Relaxed structures: Pm-3n W(100) on Fd-3m LaNi2(100)

1 cell of W(100) on 1 of LaNi2(100), with [001] along [011]; the film is strained by +2.1% and +2.1% in the plane and −1.0% along its normal. The learned potential PET-MAD placed the film on the substrate, for up to three pairs of terminations. DFT then relaxed up to 6 Å on each side of the interface, with the rest of the substrate held and the rest of the film rigid, and the same atoms of each slab alone.

The interface (La7Ni14W20), relaxed in r2SCAN+rVV10:
41
Lattice="5.1454 0 0 0 5.1454 0 0 0 38.4" pbc="T T F"
La 2.571 5.134 7.394
Ni 0 1.243 8.482
Ni 0 3.894 8.489
La 2.573 2.563 9.256
Ni 1.337 5.142 10.147
Ni 3.805 5.142 10.149
La 0.002 2.573 11.09
Ni 2.574 1.291 11.976
Ni 2.574 3.853 11.974
La 0 0 12.877
Ni 1.286 2.573 13.787
Ni 3.859 2.573 13.787
La 2.573 5.143 14.698
Ni 5.145 1.278 15.57
Ni 5.144 3.876 15.569
La 2.571 2.57 16.506
Ni 1.24 0.009 17.445
Ni 3.904 0.009 17.445
La 5.144 2.59 18.292
Ni 2.57 1.256 19.195
Ni 2.57 3.915 19.195
W 5.135 0.015 20.049
W 2.564 0.013 21.28
W 1.273 2.586 21.313
W 3.862 2.585 21.312
W 5.138 0.013 22.506
W 2.566 1.294 23.773
W 5.138 2.586 23.79
W 2.566 3.879 23.773
W 5.139 0.014 25.044
W 2.565 0.015 26.266
W 1.279 2.587 26.266
W 3.853 2.586 26.265
W 5.137 0.015 27.568
W 2.564 1.294 28.705
W 5.138 2.591 28.711
W 2.564 3.888 28.703
W 5.133 0.021 30.198
W 1.269 2.596 31.004
W 3.855 2.595 31.005
W 2.57 0.024 31.09

The strained slab of Pm-3n W(100) alone (W20), relaxed in r2SCAN+rVV10:
20
Lattice="5.1454 0 0 0 5.1454 0 0 0 24" pbc="T T F"
W 5.137 0.014 6.541
W 2.564 0.014 7.552
W 1.279 2.587 7.703
W 3.852 2.587 7.702
W 5.137 0.014 8.897
W 2.564 1.295 10.106
W 2.564 3.878 10.106
W 5.137 2.587 10.154
W 5.137 0.014 11.434
W 2.564 0.015 12.621
W 1.278 2.587 12.621
W 3.852 2.586 12.619
W 5.135 0.015 13.923
W 2.562 1.294 15.059
W 5.137 2.591 15.066
W 2.562 3.888 15.058
W 5.131 0.021 16.553
W 2.568 0.024 17.445
W 1.267 2.596 17.358
W 3.853 2.596 17.359

The interface (La7Ni14W20), relaxed in r2SCAN+rVV10:
41
Lattice="5.1454 0 0 0 5.1454 0 0 0 38.4" pbc="T T F"
La 2.571 5.134 6.901
Ni 0 1.243 7.989
Ni 0 3.894 7.996
La 2.573 2.563 8.763
Ni 1.337 5.142 9.654
Ni 3.805 5.142 9.656
La 0.002 2.573 10.597
Ni 2.574 1.291 11.483
Ni 2.574 3.853 11.481
La 0 0 12.384
Ni 1.286 2.573 13.294
Ni 3.859 2.573 13.294
La 2.572 5.144 14.232
Ni 0.001 1.316 15.095
Ni 0.001 3.828 15.095
La 2.575 2.571 16.031
Ni 1.223 5.144 16.833
Ni 3.924 5.144 16.833
La 0.002 2.571 18.328
Ni 2.574 1.155 18.545
Ni 2.574 3.986 18.545
W 2.574 2.57 20.551
W 1.277 5.143 20.609
W 3.872 5.143 20.609
W 0.001 2.57 21.619
W 2.574 1.286 23.016
W 2.574 3.854 23.016
W 0.001 5.142 23.012
W 0.001 2.57 24.169
W 2.573 2.57 25.485
W 1.287 5.143 25.486
W 3.863 5.141 25.483
W 0.003 2.568 26.712
W 2.575 1.295 27.982
W 2.577 3.843 27.979
W 0.004 5.143 27.966
W 0.004 2.568 29.224
W 1.305 5.143 30.373
W 3.86 5.143 30.374
W 2.58 2.571 30.6
W 0.01 2.564 31.573

The strained slab of Pm-3n W(100) alone (W20), relaxed in r2SCAN+rVV10:
20
Lattice="5.1454 0 0 0 5.1454 0 0 0 24" pbc="T T F"
W 2.571 2.568 6.49
W 1.306 5.141 6.595
W 3.838 5.14 6.594
W 5.142 2.568 7.44
W 2.57 1.298 8.914
W 2.57 3.838 8.914
W 5.143 5.14 8.915
W 5.143 2.568 10.067
W 2.569 2.568 11.372
W 1.283 5.141 11.373
W 3.859 5.14 11.37
W 5.144 2.567 12.599
W 2.571 1.293 13.869
W 2.573 3.842 13.866
W 0 5.141 13.853
W 0 2.566 15.111
W 1.301 5.141 16.26
W 3.856 5.141 16.261
W 2.577 2.569 16.487
W 0.006 2.562 17.46

The interface (La7Ni14W20), relaxed in r2SCAN+rVV10:
41
Lattice="5.1454 0 0 0 5.1454 0 0 0 38.4" pbc="T T F"
Ni 0.004 1.285 7.291
La 2.572 2.581 7.332
Ni 0.002 3.862 7.294
Ni 1.368 0.001 8.818
Ni 3.78 0 8.819
La 0.001 2.571 9.623
Ni 2.575 1.32 10.544
Ni 2.573 3.825 10.542
La 0.002 5.143 11.433
Ni 1.286 2.573 12.355
Ni 3.859 2.573 12.355
La 2.573 0 13.265
Ni 5.145 1.286 14.152
Ni 5.145 3.859 14.153
La 2.57 2.573 15.1
Ni 1.342 5.145 15.935
Ni 3.805 5.144 15.936
La 5.142 2.57 16.852
Ni 2.574 1.303 17.977
Ni 2.574 3.84 17.976
La 0.005 5.143 18.369
W 1.293 2.571 20.189
W 3.86 2.571 20.189
W 2.576 5.144 20.182
W 0.003 5.144 21.287
W 2.576 1.282 22.639
W 0.003 2.571 22.63
W 2.576 3.859 22.64
W 0.003 5.144 23.811
W 1.289 2.571 25.116
W 3.865 2.57 25.113
W 2.575 5.144 25.115
W 0.005 5.142 26.342
W 2.579 1.272 27.609
W 0.006 2.571 27.596
W 2.577 3.869 27.612
W 0.006 5.142 28.854
W 1.307 2.571 30.003
W 3.862 2.571 30.004
W 2.583 5.144 30.23
W 0.012 5.138 31.203
